Relaxed structures from a DFT study of an O vacancy near the interface of amorphous Al2O3 on β-Ga2O3(-201)

They can include metastable forms and reference structures, such as a clean host or a free molecule. Learned potentials proposed many of the starting structures, and made any amorphous part.

A reaction's end (Al48Ga60H2O161, charge +2), relaxed in r2SCAN:
271
Lattice="10.5862 0 0 0.3246 10.5813 0 0 0 25.3893" pbc="T T T"
Al 0.46 9.924 0.028
Ga 5.971 8.675 0.124
Ga 3.681 6.65 0.205
Ga 9.884 2.246 0.347
Ga 7.834 0.134 0.423
Ga 1.694 4.225 0.441
O 3.382 4.849 0.817
O 5.448 6.937 0.785
O 7.604 9.068 1.04
O 0.988 2.665 1.094
O 6.217 4.008 1.149
O 0.4 5.503 1.074
O 4.764 9.942 1.101
O 9.594 0.461 1.184
O 3.886 1.903 1.233
O 8.391 6.125 1.164
O 6.657 1.423 1.262
O 2.616 7.68 1.279
O 10.492 8.481 1.311
O 1.851 10.42 1.313
O 8.834 3.375 1.419
Ga 6.47 5.877 2.003
Ga 4.351 3.754 2.072
Ga 2.087 1.592 2.224
Ga 1.048 7.171 2.229
Ga 8.701 8.014 2.178
Ga 3.22 9.265 2.15
Ga 5.079 0.785 2.401
Ga 7.284 2.891 2.466
Ga 9.4 4.931 2.47
Ga 10.854 10.103 2.627
O 4.957 5.297 3.122
O 2.784 3.196 3.167
O 7.135 7.347 3.154
O 3.329 0.378 3.29
O 5.521 2.518 3.326
O 9.913 6.699 3.253
O 7.686 4.622 3.36
O 2.082 6.029 3.434
O 4.291 8.187 3.418
O 1.503 8.821 3.402
O 0.644 1.064 3.498
O 9.272 9.436 3.46
O 6.459 10.258 3.513
O 8.333 1.77 3.609
O 10.532 3.928 3.591
Ga 3.802 6.487 3.932
Ga 5.999 8.53 3.983
Ga 7.805 0.099 4.131
Ga 10.024 2.255 4.142
Ga 1.678 4.348 4.055
Ga 3.211 0.524 5.132
Ga 9.795 6.858 5.109
Ga 5.404 2.647 5.17
Ga 7.592 4.744 5.197
Ga 1.421 8.944 5.231
O 4.905 0.969 5.727
O 7.088 3.075 5.787
O 9.283 5.204 5.757
O 0.87 7.283 5.764
O 3.092 9.444 5.77
O 4.258 3.837 5.942
O 1.521 4.489 5.93
O 6.44 5.942 5.935
O 3.699 6.606 5.855
O 8.649 8.032 5.927
O 5.891 8.704 5.88
O 7.714 0.257 5.985
O 2.087 1.711 5.966
O 9.888 2.381 6.005
O 10.836 10.16 5.983
Ga 2.706 3.254 6.946
Ga 4.884 5.38 6.923
Ga 1.942 6.225 6.932
Ga 7.091 7.459 6.9
Ga 4.141 8.343 6.914
Ga 9.279 9.573 6.922
Ga 6.281 10.48 6.924
Ga 0.53 1.135 6.975
Ga 8.136 2.014 7.019
Ga 10.317 4.131 6.977
O 7.51 9.206 7.909
O 9.336 0.764 8.018
O 6.58 1.407 8.048
O 0.951 2.904 7.981
O 3.15 5.031 7.97
O 0.4 5.634 8.027
O 5.324 7.134 7.964
O 2.575 7.767 7.963
O 4.781 9.878 7.998
O 8.769 3.551 8.058
O 1.564 0.066 8.222
O 3.74 2.202 8.204
O 5.923 4.34 8.225
O 8.107 6.433 8.239
O 10.276 8.526 8.233
Ga 3.273 0.501 8.7
Ga 5.43 2.658 8.731
Ga 1.41 8.948 8.733
Ga 7.614 4.759 8.819
Ga 9.823 6.827 8.767
Ga 7.553 9.226 9.699
Ga 0.826 3.083 9.821
Ga 3.019 5.199 9.819
Ga 5.209 7.294 9.812
Ga 9.24 0.915 9.869
O 0.35 1.393 10.374
O 2.525 3.52 10.379
O 4.703 5.636 10.431
O 6.905 7.697 10.438
O 9.092 9.812 10.448
O 3.199 0.657 10.588
O 5.333 2.765 10.623
O 1.858 6.373 10.641
O 4.069 8.473 10.644
O 1.308 9.098 10.603
O 10.265 4.221 10.698
O 7.513 4.862 10.705
O 9.693 6.993 10.659
O 6.404 10.458 10.727
O 8.101 2.052 10.771
Ga 1.404 0.314 11.515
H 6.629 9.886 11.491
Ga 3.568 2.481 11.603
Ga 2.486 7.88 11.638
Ga 6.497 1.679 11.701
Ga 5.75 4.599 11.683
Ga 0.306 5.791 11.676
Ga 7.948 6.632 11.717
Ga 10.139 8.723 11.658
Ga 4.546 10.009 11.7
Ga 8.759 3.615 11.752
O 10.78 10.286 12.545
O 2.047 1.866 12.584
O 4.196 3.999 12.641
O 2.882 9.65 12.646
O 4.802 1.174 12.674
O 6.376 6.108 12.709
O 8.574 8.207 12.689
O 6.978 3.273 12.772
O 1.411 4.798 12.847
O 9.158 5.407 12.778
O 0.707 7.566 12.799
O 5.805 9.021 12.821
H 7.482 0.345 12.894
O 9.87 2.53 12.933
O 3.536 6.939 12.952
Ga 0.962 3.143 13.374
Ga 5.25 7.367 13.439
Ga 3.086 5.237 13.469
Ga 7.526 9.456 13.506
Ga 10.081 0.899 13.794
Al 2.737 9.789 14.408
Al 4.642 1.218 14.499
Al 6.915 3.347 14.588
Al 9.142 5.507 14.594
Al 0.521 7.686 14.63
O 1.216 0.448 14.881
O 6.29 1.708 14.93
O 4.391 10.172 14.906
O 8.568 3.893 15.053
O 10.763 6.005 15.113
O 9.033 0.929 15.247
O 0.749 3.016 15.219
O 5.671 4.504 15.201
O 2.089 8.349 15.185
O 3.511 2.338 15.313
O 2.912 5.099 15.268
O 7.98 6.664 15.305
O 5.337 7.392 15.293
O 7.258 9.491 15.311
O 9.912 8.771 15.474
Al 6.393 6.047 15.91
Al 1.831 1.788 15.984
Al 4.05 3.908 16.098
Al 7.208 0.711 16.182
Al 5.517 9.053 16.184
Al 9.596 2.819 16.256
Al 1.338 5.173 16.441
Al 8.38 8.175 16.413
Al 10.232 10.336 16.449
O 5.571 0.159 17.024
O 7.876 2.358 16.965
Al 2.281 8.355 17.007
O 0.057 1.421 17.115
O 10.44 4.211 17.203
O 3.907 9.07 17.249
O 1.45 6.812 17.328
O 8.624 10.301 17.349
O 2.605 4.158 17.404
O 6.888 5.263 17.401
O 6.71 8.093 17.356
O 0.998 9.553 17.441
O 2.567 1.052 17.481
O 5.051 3.52 17.656
O 9.263 7.163 17.713
Al 4.045 0.155 17.916
Al 6.921 3.418 18.094
Al 1.058 0.515 18.301
Al 8.169 5.919 18.394
Al 3.76 4.114 18.719
Al 0.29 7.376 18.725
Al 7.724 0.514 18.949
Al 10.186 4.093 18.943
O 8.427 4.228 18.985
O 6.584 1.903 19.146
Al 6.59 8.247 19.145
O 4.127 5.558 19.647
O 10.676 5.727 19.575
O 2.071 7.907 19.582
O 4.328 0.441 19.654
O 7.45 6.786 19.744
O 4.882 8.336 19.702
O 0.451 2.846 19.841
O 7.496 9.603 19.771
O 9.122 0.677 19.926
O 10.271 8.576 19.915
O 1.151 0.172 19.95
O 3.448 2.923 19.981
Al 3.569 7.172 20.115
Al 5.171 2.066 20.278
Al 1.914 3.054 20.83
Al 1.211 9.096 20.847
Al 4.391 9.708 20.798
Al 10.514 1.255 20.933
O 5.782 3.711 20.942
Al 9.044 9.568 20.914
Al 4.999 5.289 21.333
Al 0.302 5.801 21.331
Al 7.961 6.473 21.423
O 1.639 4.639 21.675
O 9.219 5.214 21.842
O 4.062 6.85 21.792
O 2.891 9.408 21.757
O 8.639 8.005 21.942
O 10.592 10.212 21.929
O 5.386 1.458 21.961
O 1.553 1.804 21.957
O 0.896 7.313 21.991
O 6.377 6.219 22.086
O 5.521 9.303 22.083
O 9.487 2.19 22.243
O 8.133 10.531 22.331
Al 6.144 0.052 22.748
Al 5.592 3.121 22.756
O 4.268 4.385 22.75
Al 5.463 7.628 22.832
Al 8.88 3.713 22.907
Al 9.246 0.633 23.234
Al 2.633 4.74 23.174
O 7.179 3.683 23.478
Al 3.09 9.391 23.553
Al 1.73 1.701 23.684
Al 0.972 7.357 23.731
Al 8.616 8.271 23.695
O 6.904 7.949 23.992
O 3.046 0.511 24.095
O 2.054 3.386 24.154
O 2.179 6.114 24.213
O 9.861 7.021 24.24
O 4.25 8.135 24.185
O 1.516 8.938 24.26
O 0.23 1.012 24.364
O 5.259 2.401 24.399
O 9.747 4.126 24.412
O 9.405 9.712 24.413
O 6.188 10.483 24.502
O 8.256 1.66 24.679
Al 4.478 0.956 25.137
Al 6.809 2.862 25.135
Al 9.582 5.638 25.297

A reaction's end (Al48Ga60H2O161, charge +2), relaxed in r2SCAN:
271
Lattice="10.5862 0 0 0.3246 10.5813 0 0 0 25.3893" pbc="T T T"
Al 0.46 9.919 0.029
Ga 5.971 8.67 0.128
Ga 3.68 6.647 0.211
Ga 9.881 2.243 0.348
Ga 7.833 0.131 0.424
Ga 1.691 4.222 0.44
O 3.38 4.845 0.814
O 5.447 6.934 0.787
O 7.605 9.064 1.039
O 0.986 2.661 1.09
O 6.212 4.004 1.148
O 0.397 5.501 1.076
O 4.764 9.94 1.1
O 9.592 0.458 1.182
O 3.884 1.899 1.231
O 8.388 6.122 1.164
O 6.655 1.421 1.259
O 2.614 7.68 1.282
O 10.489 8.48 1.311
O 1.851 10.418 1.311
O 8.828 3.373 1.417
Ga 6.467 5.873 2.009
Ga 4.349 3.75 2.07
Ga 2.085 1.589 2.223
Ga 1.043 7.173 2.233
Ga 8.697 8.013 2.184
Ga 3.218 9.265 2.155
Ga 5.078 0.781 2.404
Ga 7.28 2.887 2.469
Ga 9.392 4.934 2.474
Ga 10.848 10.102 2.627
O 4.951 5.295 3.12
O 2.777 3.197 3.16
O 7.132 7.347 3.159
O 3.328 0.377 3.29
O 5.517 2.515 3.323
O 9.904 6.704 3.259
O 7.676 4.625 3.355
O 2.076 6.029 3.429
O 4.293 8.189 3.42
O 1.499 8.823 3.404
O 0.638 1.063 3.493
O 9.269 9.433 3.466
O 6.46 10.255 3.516
O 8.326 1.762 3.61
O 10.524 3.925 3.585
Ga 3.796 6.489 3.925
Ga 1.67 4.349 4.047
Ga 5.998 8.528 3.999
Ga 7.803 0.093 4.149
Ga 10.017 2.254 4.138
Ga 3.212 0.526 5.136
Ga 9.773 6.881 5.119
Ga 5.401 2.645 5.169
Ga 7.578 4.764 5.193
Ga 1.403 8.957 5.234
O 4.905 0.969 5.734
O 9.273 5.216 5.748
O 7.084 3.089 5.775
O 3.688 6.613 5.846
O 0.857 7.292 5.762
O 3.08 9.447 5.765
O 2.075 1.718 5.947
O 4.253 3.84 5.931
O 1.509 4.495 5.921
O 6.435 5.972 5.926
O 5.889 8.719 5.895
O 7.704 0.26 6.002
O 9.879 2.384 5.998
O 8.637 8.052 5.964
O 10.817 10.162 5.994
Ga 2.691 3.261 6.928
Ga 4.875 5.397 6.897
Ga 1.931 6.231 6.925
Ga 7.078 7.486 6.94
Ga 4.133 8.355 6.912
Ga 0.525 1.138 6.965
Ga 8.129 2.023 7.01
Ga 10.307 4.141 6.967
Ga 9.255 9.591 6.976
Ga 6.282 10.482 6.958
O 9.331 0.77 8.023
O 6.567 1.446 8.029
O 0.937 2.906 7.972
O 8.765 3.555 8.044
O 3.139 5.032 7.959
O 0.387 5.645 8.016
O 5.314 7.138 7.955
O 2.572 7.768 7.953
O 7.491 9.236 8.002
O 4.76 9.886 7.995
O 1.561 0.076 8.215
O 3.712 2.211 8.186
O 5.914 4.367 8.197
O 8.098 6.432 8.234
O 10.276 8.545 8.253
Ga 3.268 0.512 8.71
Ga 5.397 2.689 8.675
Ga 9.808 6.845 8.75
Ga 1.417 8.956 8.715
Ga 7.607 4.757 8.793
Ga 0.814 3.064 9.812
Ga 3.01 5.191 9.807
Ga 5.223 7.277 9.801
Ga 7.414 9.353 9.845
Ga 9.255 0.891 9.87
O 0.359 1.373 10.384
O 2.503 3.521 10.384
O 4.69 5.635 10.431
O 6.903 7.693 10.443
O 9.061 9.826 10.512
O 3.2 0.664 10.589
O 5.278 2.844 10.566
O 1.861 6.373 10.635
O 9.698 6.978 10.641
O 4.096 8.467 10.628
O 1.319 9.092 10.588
O 8.099 2.042 10.741
O 10.255 4.198 10.699
O 7.503 4.852 10.679
O 6.324 10.574 10.717
Ga 1.45 0.288 11.512
Ga 6.41 1.674 11.5
Ga 3.542 2.465 11.601
Ga 0.304 5.784 11.65
Ga 7.943 6.577 11.642
Ga 2.517 7.892 11.611
Ga 10.175 8.713 11.621
Ga 4.716 10.003 11.625
Ga 8.744 3.583 11.744
Ga 5.729 4.581 11.665
H 7.897 0.177 12.62
O 2.032 1.855 12.597
O 4.178 3.982 12.64
O 2.947 9.636 12.616
O 10.816 10.256 12.558
O 4.806 1.197 12.668
O 6.959 3.239 12.719
O 6.371 6.076 12.709
O 8.618 8.128 12.662
O 1.372 4.787 12.845
O 9.144 5.38 12.76
O 0.704 7.555 12.785
O 9.845 2.483 12.936
O 5.767 8.924 12.88
O 3.478 6.897 12.95
H 7.624 0.491 13.263
Ga 0.925 3.132 13.345
Ga 5.173 7.27 13.443
Ga 3.047 5.192 13.458
Ga 7.425 8.993 13.611
Ga 10.183 0.874 13.825
Al 2.779 9.763 14.371
Al 4.663 1.207 14.475
Al 6.916 3.337 14.527
Al 9.143 5.503 14.571
Al 0.531 7.677 14.61
O 1.261 0.421 14.881
O 6.334 1.676 14.89
O 4.415 10.165 14.917
O 8.558 3.89 15.042
O 10.761 5.998 15.107
O 9.058 0.904 15.235
O 0.741 2.969 15.197
O 5.682 4.487 15.186
O 2.105 8.338 15.167
O 3.539 2.325 15.314
O 2.907 5.079 15.262
O 7.981 6.694 15.273
O 5.341 7.367 15.3
O 7.264 9.482 15.316
O 9.92 8.753 15.477
Al 6.412 6.027 15.899
Al 1.86 1.774 15.972
Al 4.061 3.9 16.092
Al 7.229 0.71 16.177
Al 9.609 2.801 16.239
Al 5.507 9.042 16.196
Al 1.348 5.172 16.441
Al 10.245 10.321 16.45
Al 8.407 8.182 16.469
O 5.59 0.152 17.022
O 7.896 2.328 16.967
Al 2.29 8.35 16.986
O 0.063 1.401 17.111
O 10.455 4.195 17.19
O 1.464 6.807 17.323
O 3.915 9.064 17.251
O 8.63 10.26 17.338
O 2.619 4.152 17.401
O 6.924 5.249 17.382
O 6.718 8.087 17.362
O 1.012 9.541 17.438
O 2.58 1.048 17.48
O 5.069 3.52 17.65
O 9.279 7.145 17.723
Al 4.06 0.155 17.915
Al 6.938 3.401 18.086
Al 1.07 0.507 18.299
Al 8.186 5.9 18.404
Al 3.774 4.106 18.716
Al 0.316 7.363 18.736
Al 7.729 0.499 18.946
Al 10.203 4.074 18.933
O 8.443 4.206 18.979
O 6.591 1.891 19.141
Al 6.591 8.23 19.153
O 4.138 5.549 19.646
O 10.686 5.708 19.571
O 2.071 7.885 19.591
O 4.338 0.43 19.652
O 7.454 6.768 19.745
O 4.883 8.325 19.703
O 0.467 2.829 19.832
O 7.503 9.588 19.768
O 1.159 0.157 19.948
O 9.13 0.664 19.916
O 10.276 8.563 19.914
O 3.458 2.912 19.976
Al 3.573 7.159 20.121
Al 5.181 2.058 20.279
Al 1.925 3.042 20.828
Al 4.394 9.699 20.8
Al 10.521 1.244 20.93
O 5.792 3.701 20.941
Al 1.214 9.084 20.852
Al 9.049 9.557 20.915
Al 5.006 5.278 21.336
Al 0.307 5.787 21.33
Al 7.966 6.463 21.429
O 1.646 4.627 21.672
O 9.223 5.204 21.839
O 4.066 6.837 21.795
O 2.895 9.396 21.757
O 8.639 7.997 21.944
O 10.596 10.203 21.925
O 5.39 1.448 21.959
O 1.559 1.793 21.955
O 0.895 7.301 21.991
O 6.381 6.211 22.088
O 5.528 9.292 22.08
O 9.492 2.182 22.238
O 8.137 10.526 22.325
Al 6.148 0.042 22.749
O 4.27 4.372 22.746
Al 5.596 3.11 22.758
Al 5.464 7.619 22.836
Al 8.882 3.702 22.908
Al 9.248 0.627 23.234
Al 2.637 4.732 23.175
O 7.181 3.675 23.478
Al 3.09 9.384 23.556
Al 1.731 1.694 23.684
Al 0.971 7.348 23.732
Al 8.616 8.262 23.7
O 6.905 7.941 23.995
O 3.048 0.504 24.094
O 2.054 3.379 24.153
O 2.179 6.106 24.212
O 9.86 7.013 24.241
O 4.25 8.129 24.185
O 1.514 8.93 24.259
O 0.23 1.004 24.361
O 5.261 2.392 24.398
O 9.749 4.119 24.412
O 9.405 9.705 24.41
O 6.191 10.475 24.501
O 8.258 1.654 24.675
Al 4.479 0.947 25.14
Al 6.808 2.856 25.139
Al 9.58 5.631 25.3

A reaction's end (Al48Ga60H2O161, charge +2), relaxed in r2SCAN:
271
Lattice="10.5862 0 0 0.3246 10.5813 0 0 0 25.3893" pbc="T T T"
Al 0.463 9.931 0.029
Ga 5.971 8.678 0.131
Ga 3.683 6.65 0.207
Ga 7.832 0.138 0.421
Ga 9.885 2.249 0.35
Ga 1.691 4.231 0.436
O 3.379 4.85 0.819
O 5.449 6.937 0.788
O 7.604 9.072 1.045
O 0.989 2.67 1.092
O 0.4 5.513 1.073
O 4.764 9.941 1.103
O 9.595 0.465 1.184
O 3.884 1.903 1.234
O 6.21 4.011 1.155
O 8.39 6.131 1.162
O 6.654 1.423 1.264
O 2.617 7.679 1.281
O 10.491 8.484 1.311
O 1.854 10.421 1.312
O 8.823 3.377 1.413
Ga 6.463 5.875 2.01
Ga 4.345 3.752 2.073
Ga 2.086 1.59 2.222
Ga 1.045 7.168 2.225
Ga 8.696 8.014 2.18
Ga 3.219 9.262 2.153
Ga 5.076 0.778 2.401
Ga 7.273 2.889 2.468
Ga 9.39 4.937 2.465
Ga 10.851 10.098 2.626
O 4.95 5.292 3.128
O 2.778 3.193 3.165
O 7.131 7.345 3.161
O 3.329 0.371 3.294
O 5.511 2.51 3.326
O 9.904 6.702 3.256
O 7.675 4.627 3.351
O 2.073 6.024 3.433
O 4.288 8.182 3.428
O 1.506 8.815 3.394
O 0.64 1.063 3.488
O 9.269 9.431 3.461
O 6.449 10.248 3.518
O 8.321 1.763 3.603
O 10.524 3.929 3.574
Ga 3.791 6.481 3.933
Ga 5.994 8.521 4.003
Ga 7.796 0.091 4.128
Ga 10.014 2.256 4.115
Ga 1.67 4.342 4.051
Ga 3.226 0.498 5.139
Ga 9.775 6.855 5.114
Ga 5.387 2.631 5.17
Ga 7.569 4.76 5.185
Ga 1.418 8.921 5.221
O 4.91 0.953 5.747
O 9.267 5.195 5.745
O 7.073 3.081 5.761
O 0.857 7.267 5.761
O 3.082 9.426 5.776
O 4.24 3.818 5.941
O 1.504 4.465 5.926
O 6.425 5.95 5.942
O 3.675 6.59 5.857
O 8.626 8.025 5.944
O 5.879 8.701 5.903
O 7.697 0.242 5.981
O 2.095 1.696 5.951
O 9.887 2.372 5.974
O 10.829 10.135 5.951
Ga 0.546 1.106 6.917
Ga 4.863 5.368 6.91
Ga 1.923 6.205 6.931
Ga 7.066 7.474 6.944
Ga 4.125 8.335 6.927
Ga 9.261 9.554 6.916
Ga 8.12 2.01 6.962
Ga 2.695 3.231 6.955
Ga 10.311 4.115 6.958
Ga 6.278 10.462 6.971
O 9.354 0.734 7.914
O 6.596 1.419 8.041
O 0.925 2.868 7.978
O 8.758 3.52 8.027
O 3.117 4.994 7.968
O 0.377 5.625 8.009
O 5.29 7.106 7.96
O 2.569 7.741 7.979
O 7.487 9.223 7.993
O 4.75 9.864 8.019
O 1.55 0.058 8.235
O 3.721 2.174 8.222
O 5.899 4.318 8.203
O 8.099 6.416 8.213
O 10.288 8.532 8.224
Ga 5.412 2.635 8.728
Ga 7.599 4.741 8.741
Ga 9.806 6.837 8.744
Ga 1.419 8.932 8.743
Ga 3.259 0.481 8.774
Ga 9.348 0.716 9.702
Ga 0.772 3.025 9.818
Ga 2.965 5.131 9.816
Ga 5.155 7.24 9.805
Ga 7.366 9.346 9.846
O 0.318 1.33 10.417
O 2.466 3.457 10.398
O 4.65 5.575 10.406
O 6.849 7.671 10.378
O 9.06 9.763 10.435
O 5.331 2.753 10.62
O 10.206 4.205 10.641
O 7.468 4.854 10.634
O 1.838 6.332 10.648
O 9.684 6.964 10.624
O 1.286 9.083 10.629
O 3.177 0.609 10.653
O 8.168 1.922 10.693
O 4.065 8.415 10.699
O 6.276 10.535 10.741
H 8.799 1.794 11.438
Ga 1.386 0.242 11.63
Ga 3.499 2.375 11.623
Ga 0.291 5.761 11.638
Ga 7.871 6.628 11.587
Ga 6.395 1.548 11.678
Ga 8.677 3.823 11.746
Ga 5.657 4.522 11.651
Ga 2.467 7.856 11.661
Ga 10.131 8.7 11.651
Ga 4.727 9.917 11.731
O 1.975 1.778 12.633
O 4.111 3.911 12.63
O 8.553 8.137 12.582
O 10.692 10.264 12.64
O 4.771 1.141 12.739
O 6.95 3.244 12.691
O 9.111 5.431 12.725
O 6.298 6.039 12.651
O 2.909 9.585 12.689
H 7.622 0.512 12.834
O 9.628 2.476 12.777
O 1.232 4.63 12.844
O 0.684 7.532 12.794
O 3.388 6.778 12.952
O 5.803 8.798 12.959
Ga 9.111 0.766 13.393
Ga 0.753 2.932 13.352
Ga 2.911 5.067 13.438
Ga 5.064 7.194 13.446
Ga 7.426 8.498 13.897
Al 6.895 3.384 14.517
Al 9.125 5.542 14.531
Al 2.797 9.736 14.455
Al 4.686 1.192 14.558
Al 0.54 7.683 14.629
O 6.34 1.742 14.923
O 4.448 10.141 14.941
O 8.552 3.93 14.997
O 7.867 6.768 14.983
O 1.307 0.291 15.123
O 10.721 6.021 15.117
O 9.069 0.969 15.201
O 0.706 2.93 15.181
O 5.652 4.526 15.154
O 2.854 5.051 15.248
O 2.14 8.267 15.189
O 5.319 7.392 15.316
O 3.54 2.322 15.354
O 9.951 8.82 15.436
O 7.293 9.516 15.37
Al 6.41 6.064 15.833
Al 1.858 1.771 16.013
Al 4.05 3.921 16.096
Al 10.619 10.422 16.102
Al 7.289 0.764 16.172
Al 9.64 2.8 16.202
Al 5.524 9.092 16.222
Al 1.347 5.189 16.453
Al 8.474 8.579 16.715
O 5.582 0.223 17.017
O 7.942 2.379 16.967
Al 2.324 8.344 17.012
O 0.101 1.428 17.098
O 10.469 4.211 17.177
O 7.013 5.318 17.28
O 1.474 6.81 17.341
O 3.934 9.091 17.279
O 2.643 4.188 17.417
O 6.738 8.176 17.41
O 1.039 9.53 17.435
O 8.647 10.316 17.351
O 2.58 1.089 17.553
O 5.111 3.608 17.649
O 9.289 7.265 17.71
Al 4.063 0.196 17.935
Al 6.976 3.45 18.069
Al 1.046 0.494 18.306
Al 8.205 5.99 18.362
Al 3.803 4.15 18.725
Al 0.335 7.424 18.733
Al 7.749 0.543 18.944
Al 10.197 4.114 18.921
O 8.438 4.286 18.962
O 6.613 1.943 19.134
Al 6.579 8.277 19.191
O 10.671 5.758 19.557
O 2.075 7.916 19.599
O 4.367 0.464 19.673
O 4.154 5.59 19.662
O 7.458 6.806 19.732
O 4.878 8.36 19.736
O 0.457 2.876 19.838
O 7.512 9.632 19.78
O 9.134 0.703 19.937
O 10.282 8.602 19.926
O 1.155 0.182 19.963
O 3.48 2.951 19.978
Al 3.572 7.192 20.148
Al 5.207 2.092 20.282
Al 1.934 3.072 20.811
Al 4.394 9.742 20.818
Al 10.527 1.279 20.938
Al 1.214 9.118 20.867
Al 9.054 9.595 20.922
O 5.807 3.733 20.957
Al 5.013 5.306 21.346
Al 0.31 5.816 21.317
Al 7.974 6.487 21.413
O 1.656 4.66 21.66
O 9.229 5.228 21.836
O 4.064 6.859 21.82
O 2.896 9.423 21.77
O 1.568 1.828 21.949
O 8.642 8.021 21.94
O 10.601 10.232 21.941
O 5.407 1.479 21.966
O 0.9 7.325 21.991
O 6.389 6.245 22.079
O 5.528 9.323 22.097
O 9.498 2.208 22.25
O 8.143 10.547 22.338
Al 6.156 0.071 22.758
Al 5.605 3.138 22.765
O 4.278 4.397 22.758
Al 5.471 7.645 22.841
Al 8.89 3.731 22.909
Al 9.254 0.649 23.24
Al 2.639 4.754 23.168
O 7.19 3.702 23.489
Al 3.097 9.403 23.567
Al 1.735 1.715 23.678
Al 0.976 7.365 23.731
Al 8.62 8.282 23.694
O 6.91 7.959 23.999
O 3.054 0.526 24.095
O 2.055 3.4 24.148
O 2.185 6.124 24.213
O 9.865 7.033 24.239
O 4.259 8.151 24.197
O 1.52 8.945 24.264
O 0.237 1.022 24.364
O 5.27 2.414 24.404
O 9.756 4.141 24.413
O 9.408 9.721 24.415
O 6.198 10.495 24.51
O 8.261 1.668 24.681
Al 4.486 0.969 25.138
Al 6.82 2.874 25.142
Al 9.585 5.652 25.296
